Relaxed crystal structures

Ta3Ga (P42/n), relaxed in r2SCAN:
{"group": "P4_2/n", "origin": 2, "cell": {"a": 10.264, "c": 5.274}, "sites": [["Ta", "8g", 0.0392, 0.5637, 0.2308], ["Ta", "8g", 0.0988, 0.2295, 0.0469], ["Ta", "8g", 0.1474, 0.665, 0.7088], ["Ga", "8g", 0.0494, 0.218, 0.5493]]}
